Crystal record: La6N2O2SeS3 (Cm)

This crystal was built from La3NOS2 (C2/m; itself a constructed crystal) by replacing 25% of the S by Se in an ordered pattern.

How was it computed?
r2SCAN: meta-GGA DFT, gave the structure
HSE06: hybrid DFT, at the r2SCAN geometry
PBEsol: plane-wave DFT, relaxed for itself

Computing times, on virtual CPUs of a shared Intel Xeon server
Method | k-points | One run
r2SCAN | 6×6×3 | 6.1 min on 4 CPUs
PBEsol | 6×6×3 | 4.8 min on 2 CPUs
r2SCAN+D3(BJ)-ATM | 6×6×3 | 8.2 min on 1 CPU
HSE06 | 3×3×2 | 5.5 min on 1 CPU
DD-RSH-CAM | 3×3×2 | 7.4 min on 1 CPU
One run is the wall time to compute the 14-atom cell from scratch, at fixed geometry with those k-points, plus any analysis of its bands, orbitals and charges, which differs between methods. One run of DD-RSH-CAM leaves out the run for its permittivity.

The formation energy's elemental references include the S8 molecule.

Where are the atoms?
The crystal is monoclinic (Cm). Its primitive cell in POSCAR format:
La6N2O2SeS3
1.0
0 -4.1023 0
-8.0266 2.0511 0.0076
1.34 0 -10.0148
N O Se S La
2 2 1 3 6
Direct
0.9009 0.8018 0.1925
0.1001 0.2002 0.8085
0.5344 0.0689 0.1435
0.4673 0.9347 0.8572
0.7892 0.5784 0.8474
0.2116 0.4232 0.1562
0.6294 0.2589 0.4738
0.3667 0.7335 0.5247
0.9561 0.9123 0.7296
0.046 0.092 0.2689
0.7998 0.5996 0.3291
0.1973 0.3946 0.6654
0.613 0.2261 0.9513
0.388 0.776 0.0518

What does the calculation predict?
Band gap (eV): r2SCAN gives 2.29, HSE06 gives 2.90, PBEsol gives 1.84
Formation energy (eV/atom): r2SCAN gives −2.637, PBEsol gives −2.378
Volume per atom (Å³): r2SCAN gives 23.55, PBEsol gives 22.68
Mean static permittivity: r2SCAN gives 18.0, PBEsol gives 18.4

In r2SCAN the conduction edge is mainly La d.

What is known of its stability?
At 0 K, r2SCAN finds no imaginary vibration at the zone centre. Its r2SCAN energy of mixing from La3NOS2 and La3NOSe2 in the C2/m structure is +9 meV/atom.